Relaxed point defects in RbGaO2 (Pbca)

Each is one defect in a periodic cell, named by the atoms that it adds and removes. Nearby atoms may have rearranged, and its site needn't be the most stable one. Unless it was free, the lattice is the bulk crystal's, which may come from another functional.

N in place of one O atom (Ga32NO63Rb32, charge +1, atomic moments summing to 1.4 μB), relaxed in r2SCAN:
128
Lattice="11.257 0 0 0 11.3141 0 0 0 16.283" pbc="T T T"
O 2.326 2.401 0.34
O 7.951 2.369 0.301
O 6.094 8.044 0.289
O 0.475 8.056 0.305
Ga 9.604 2.711 1.049
Rb 7.015 5.472 1.043
Ga 4.433 8.378 1.031
Ga 10.061 8.372 1.043
Ga 4.024 2.721 1.054
Rb 1.374 5.532 1.077
Rb 1.441 11.108 1.06
Rb 7.037 11.104 1.062
O 4.631 1.098 1.681
O 10.28 1.11 1.676
O 3.797 6.767 1.686
O 9.441 6.754 1.691
O 3.851 3.885 2.459
O 9.479 3.876 2.461
O 4.579 9.536 2.453
O 10.216 9.544 2.45
Rb 7.338 8.353 3.037
Rb 1.095 2.714 3.066
Rb 6.728 2.708 3.054
Ga 4.179 5.603 3.07
Ga 9.804 5.591 3.077
Rb 1.715 8.377 3.059
Ga 4.259 11.249 3.07
Ga 9.894 11.258 3.063
O 2.518 0.223 3.598
O 8.153 0.231 3.596
O 0.289 5.874 3.609
O 5.922 5.873 3.6
O 5.34 0.235 4.531
O 10.966 0.237 4.535
O 3.105 5.888 4.541
O 8.729 5.884 4.545
Rb 3.918 2.713 5.125
Rb 9.54 2.71 5.134
Ga 1.365 5.599 5.084
Ga 6.989 5.591 5.082
Rb 4.529 8.363 5.123
Rb 10.151 8.365 5.115
Ga 1.447 11.256 5.077
Ga 7.08 11.251 5.071
O 1.048 3.888 5.702
O 6.667 3.878 5.695
O 1.771 9.544 5.689
O 7.398 9.535 5.677
O 1.837 1.114 6.445
O 7.456 1.106 6.448
O 0.974 6.774 6.448
O 6.607 6.763 6.452
Ga 1.191 2.714 7.111
Ga 6.816 2.712 7.111
Rb 4.199 5.465 7.112
Rb 9.819 5.472 7.107
Ga 1.617 8.379 7.105
Ga 7.252 8.373 7.099
Rb 4.25 11.124 7.091
Rb 9.873 11.117 7.099
O 10.785 2.37 7.841
O 3.279 8.034 7.839
O 8.913 8.036 7.838
O 5.155 2.37 7.854
O 7.967 3.265 8.443
O 0.469 8.927 8.442
O 6.105 8.929 8.431
O 2.329 3.252 8.462
Rb 1.392 0.177 9.12
Rb 7.014 0.172 9.126
Rb 1.431 5.832 9.117
Ga 4.004 2.932 9.175
Ga 9.637 2.942 9.159
Rb 7.062 5.843 9.154
Ga 4.44 8.596 9.151
Ga 10.061 8.59 9.164
O 4.639 4.545 9.827
O 10.279 4.551 9.819
O 3.807 10.212 9.811
O 9.424 10.206 9.822
O 3.85 1.783 10.617
O 9.521 1.8 10.606
O 4.574 7.445 10.585
O 10.208 7.436 10.597
Rb 6.735 2.943 11.115
Rb 1.103 2.978 11.092
Rb 1.729 8.55 11.086
Rb 7.333 8.6 11.139
Ga 4.216 0.062 11.171
Ga 9.792 0.071 11.18
Ga 4.259 5.729 11.186
Ga 9.887 5.717 11.193
O 2.512 5.44 11.726
O 8.151 5.414 11.746
O 0.302 11.108 11.701
O 5.95 11.1 11.726
O 10.957 5.409 12.679
O 5.323 5.457 12.674
O 3.16 11.069 12.677
O 8.766 11.126 12.69
Ga 1.411 11.205 13.131
Ga 7.01 0.073 13.21
Rb 4.004 3.003 13.231
Rb 9.451 2.981 13.243
Ga 1.435 5.746 13.188
Ga 7.068 5.724 13.212
Rb 4.551 8.588 13.247
Rb 10.129 8.599 13.236
O 6.68 1.791 13.816
O 7.395 7.441 13.815
O 1.746 7.458 13.809
N 1.165 1.651 14.004
O 1.837 4.555 14.563
O 7.43 4.558 14.602
O 0.965 10.207 14.594
O 6.642 10.221 14.593
Ga 7.249 8.594 15.247
Rb 9.742 0.133 15.308
Rb 4.251 0.18 15.271
Ga 6.807 2.939 15.256
Rb 4.267 5.854 15.271
Rb 9.839 5.882 15.254
Ga 1.627 8.58 15.264
Ga 1.179 3.062 15.379
O 5.127 3.257 15.966
O 10.727 3.283 15.959
O 3.288 8.939 15.971
O 8.92 8.902 15.979
